Relaxed structures: Ibam SiSe2(010) on R-3m RbDyO2(0001)

3 cells of SiSe2(010) on 10 of RbDyO2(0001), with [100] along [1-100]; the film is strained by −0.1% and −1.2% in the plane and +1.7% along its normal. The learned potential PET-MAD placed the film on the substrate, for up to three pairs of terminations. DFT then relaxed up to 6 Å on each side of the interface, with the rest of the substrate held and the rest of the film rigid, and the same atoms of each slab alone.

The interface (30 Dy, 60 O, 30 Rb, 48 Se and 24 Si atoms), relaxed in r2SCAN+rVV10:
192
Lattice="-5.1997 -3.002 0 8.6661 -15.0101 0 0 0 53.76" pbc="T T F"
Rb 5.07 -15.088 7.144
Rb 3.336 -12.085 7.144
Rb 1.603 -9.083 7.144
Rb -0.13 -6.082 7.144
Rb -1.863 -3.079 7.144
O 6.864 -16.048 8.98
O 5.131 -13.046 8.98
O 3.398 -10.044 8.98
O 1.665 -7.042 8.98
O -0.069 -4.04 8.98
O 3.507 -15.984 9.09
O 1.774 -12.982 9.09
O 0.041 -9.98 9.09
O -1.693 -6.978 9.09
O -3.426 -3.976 9.09
Dy 6.939 -14.003 10.074
Dy 5.206 -11.001 10.074
Dy 3.473 -7.999 10.074
Dy 1.74 -4.997 10.074
Dy 0.006 -1.995 10.074
Dy 5.184 -17.018 10.222
Dy 3.45 -14.016 10.222
Dy 1.717 -11.014 10.222
Dy -0.016 -8.012 10.222
Dy -1.749 -5.01 10.222
O 5.22 -14.995 11.343
O 8.626 -15.031 11.29
O 3.487 -11.993 11.343
O 6.893 -12.029 11.29
O 1.754 -8.991 11.343
O 5.16 -9.027 11.29
O 0.02 -5.989 11.343
O 3.427 -6.024 11.29
O -1.713 -2.987 11.343
O 1.694 -3.022 11.29
Rb 3.466 -16.011 13.389
Rb 1.733 -13.009 13.389
Rb 5.2 -13.009 13.389
Rb 0 -10.007 13.389
Rb 3.466 -10.007 13.389
Rb -1.733 -7.005 13.389
Rb 1.733 -7.005 13.389
Rb -3.466 -4.003 13.389
Rb 0 -4.003 13.389
Rb -1.733 -1.001 13.389
O 3.466 -14.009 15.483
O 6.933 -14.009 15.483
O 1.733 -11.007 15.483
O 5.2 -11.007 15.483
O 0 -8.005 15.483
O 3.466 -8.005 15.483
O -1.733 -5.003 15.483
O 1.733 -5.003 15.483
O -3.466 -2.001 15.483
O 0 -2.001 15.483
Dy 5.2 -15.01 16.627
Dy 3.466 -12.008 16.627
Dy 6.933 -12.008 16.627
Dy 1.733 -9.006 16.627
Dy 5.2 -9.006 16.627
Dy 0 -6.004 16.627
Dy 3.466 -6.004 16.627
Dy -1.733 -3.002 16.627
Dy 1.733 -3.002 16.627
Dy 0 0 16.627
O 3.466 -16.011 17.771
O 1.733 -13.009 17.771
O 5.2 -13.009 17.771
O 0 -10.007 17.771
O 3.466 -10.007 17.771
O -1.733 -7.005 17.771
O 1.733 -7.005 17.771
O -3.466 -4.003 17.771
O 0 -4.003 17.771
O -1.733 -1.001 17.771
Rb 3.466 -14.009 19.865
Rb 6.933 -14.009 19.865
Rb 1.733 -11.007 19.865
Rb 5.2 -11.007 19.865
Rb 0 -8.005 19.865
Rb 3.466 -8.005 19.865
Rb -1.733 -5.003 19.865
Rb 1.733 -5.003 19.865
Rb -3.466 -2.001 19.865
Rb 0 -2.001 19.865
O 5.169 -15.027 21.912
O 3.436 -12.024 21.914
O 1.701 -9.023 21.919
O -0.03 -6.021 21.918
O -1.764 -3.02 21.916
O 1.767 -14.989 21.971
O 0.032 -11.986 21.976
O -1.699 -8.987 21.978
O -3.433 -5.984 21.976
O -5.166 -2.984 21.972
Dy 5.207 -13.004 23.026
Dy 3.472 -10.002 23.034
Dy 1.74 -7.001 23.037
Dy 0.006 -3.998 23.033
Dy -1.727 -0.996 23.028
Dy 3.45 -16.019 23.175
Dy 1.718 -13.017 23.178
Dy -0.018 -10.017 23.179
Dy -1.748 -7.013 23.183
Dy -3.485 -4.012 23.176
O 6.879 -14.039 24.15
O 5.148 -11.039 24.151
O 3.41 -8.038 24.162
O 1.681 -5.031 24.155
O -0.057 -2.031 24.157
O 5.26 -16.972 24.258
O 3.532 -13.971 24.262
O 1.798 -10.974 24.265
O 0.063 -7.966 24.27
O -1.669 -4.964 24.268
Rb 5.314 -14.941 26.09
Rb 3.596 -11.949 26.096
Rb 1.816 -8.967 26.099
Rb 0.126 -5.92 26.106
Rb -1.654 -2.938 26.093
Se 4.847 -16.88 29.319
Se 5.505 -13.087 29.376
Se 1.866 -11.824 29.438
Se -0.196 -3.164 29.485
Se 2.67 -8.049 29.599
Se -1.037 -6.935 29.564
Si 5.158 -14.999 30.59
Si 3.687 -12.504 30.647
Si -2.05 -2.486 30.642
Si 2.273 -9.986 30.748
Si 0.801 -7.506 30.805
Si -0.66 -5.016 30.752
Se 6.988 -15.581 31.823
Se 3.302 -14.437 31.796
Se 4.113 -10.655 31.914
Se -2.519 -4.344 31.884
Se 0.434 -9.426 31.976
Se 1.152 -5.601 32.006
Se 4.355 -17.138 34.296
Se 5.913 -12.883 34.291
Se 1.466 -12.134 34.296
Se 3.024 -7.879 34.291
Se -1.423 -7.131 34.296
Se 0.135 -2.876 34.291
Si 7.731 -13.514 35.51
Si 6.289 -11.009 35.529
Si 4.842 -8.511 35.51
Si 3.401 -6.006 35.529
Si 1.954 -3.507 35.51
Si 0.512 -1.003 35.529
Se 7.355 -15.387 36.745
Se 2.907 -14.641 36.747
Se 4.467 -10.384 36.745
Se 0.018 -9.638 36.747
Se 1.578 -5.38 36.745
Se -2.87 -4.634 36.747
Se 4.757 -16.886 39.193
Se 5.51 -13.135 39.198
Se 1.869 -11.882 39.193
Se 2.622 -8.132 39.198
Se -1.02 -6.879 39.193
Se -0.267 -3.128 39.198
Si 5.134 -15.012 40.431
Si 3.687 -12.513 40.412
Si 2.245 -10.009 40.431
Si 0.798 -7.51 40.412
Si -0.644 -5.005 40.431
Si -2.091 -2.506 40.412
Se 6.951 -15.642 41.65
Se 3.311 -14.386 41.647
Se 4.063 -10.639 41.65
Se 0.422 -9.383 41.647
Se 1.174 -5.635 41.65
Se -2.466 -4.38 41.647
Se 4.353 -17.131 44.116
Se 5.903 -12.9 44.112
Se 1.464 -12.127 44.116
Se 3.014 -7.896 44.112
Se -1.425 -7.124 44.116
Se 0.125 -2.893 44.112
Si 7.725 -13.517 45.33
Si 6.283 -11.014 45.331
Si 4.837 -8.514 45.33
Si 3.394 -6.011 45.331
Si 1.948 -3.51 45.33
Si 0.505 -1.008 45.331
Se 7.357 -15.397 46.555
Se 2.889 -14.641 46.562
Se 4.468 -10.394 46.555
Se 0.001 -9.638 46.562
Se 1.58 -5.39 46.555
Se -2.888 -4.634 46.562

The strained slab of Ibam SiSe2(010) alone (48 Se and 24 Si atoms), relaxed in r2SCAN+rVV10:
72
Lattice="-5.1997 -3.002 0 8.6661 -15.0101 0 0 0 30.24" pbc="T T F"
Se 4.75 -16.896 6.53
Se 5.464 -13.136 6.523
Se 1.845 -11.891 6.543
Se 2.586 -8.133 6.537
Se -1.033 -6.883 6.543
Se -0.293 -3.127 6.536
Si 5.109 -15.015 7.756
Si 3.66 -12.516 7.762
Si 2.219 -10.013 7.767
Si 0.779 -7.508 7.767
Si -0.661 -5.005 7.769
Si -2.104 -2.501 7.76
Se 6.937 -15.618 8.97
Se 3.287 -14.405 8.977
Se 4.044 -10.629 8.979
Se 0.398 -9.393 8.986
Se 1.163 -5.622 8.984
Se -2.483 -4.383 8.984
Se 5.893 -12.882 11.446
Se 3.004 -7.879 11.446
Se 0.116 -2.876 11.446
Se 4.335 -17.137 11.45
Se 1.446 -12.134 11.45
Se -1.442 -7.13 11.45
Si 7.711 -13.513 12.664
Si 6.27 -11.009 12.683
Si 4.823 -8.51 12.664
Si 3.381 -6.006 12.683
Si 1.934 -3.507 12.664
Si 0.492 -1.002 12.683
Se 7.335 -15.386 13.899
Se 2.887 -14.641 13.902
Se 4.447 -10.383 13.899
Se -0.001 -9.637 13.902
Se 1.558 -5.38 13.899
Se -2.89 -4.634 13.902
Se 4.738 -16.885 16.348
Se 1.849 -11.882 16.348
Se -1.04 -6.878 16.348
Se 5.491 -13.135 16.352
Se 2.602 -8.131 16.352
Se -0.287 -3.128 16.352
Si 5.114 -15.012 17.585
Si 3.667 -12.513 17.567
Si 2.225 -10.008 17.585
Si 0.778 -7.509 17.567
Si -0.663 -5.005 17.585
Si -2.11 -2.506 17.567
Se 6.931 -15.641 18.804
Se 3.291 -14.386 18.801
Se 4.043 -10.638 18.804
Se 0.403 -9.382 18.801
Se 1.154 -5.635 18.804
Se -2.486 -4.379 18.801
Se 4.333 -17.13 21.271
Se 5.883 -12.899 21.267
Se 1.444 -12.127 21.271
Se 2.994 -7.896 21.267
Se -1.445 -7.124 21.271
Se 0.106 -2.893 21.267
Si 7.706 -13.517 22.485
Si 6.263 -11.014 22.485
Si 4.817 -8.513 22.485
Si 3.374 -6.011 22.485
Si 1.928 -3.51 22.485
Si 0.485 -1.007 22.485
Se 7.337 -15.396 23.71
Se 2.87 -14.641 23.717
Se 4.448 -10.393 23.71
Se -0.019 -9.637 23.717
Se 1.56 -5.39 23.71
Se -2.908 -4.634 23.717
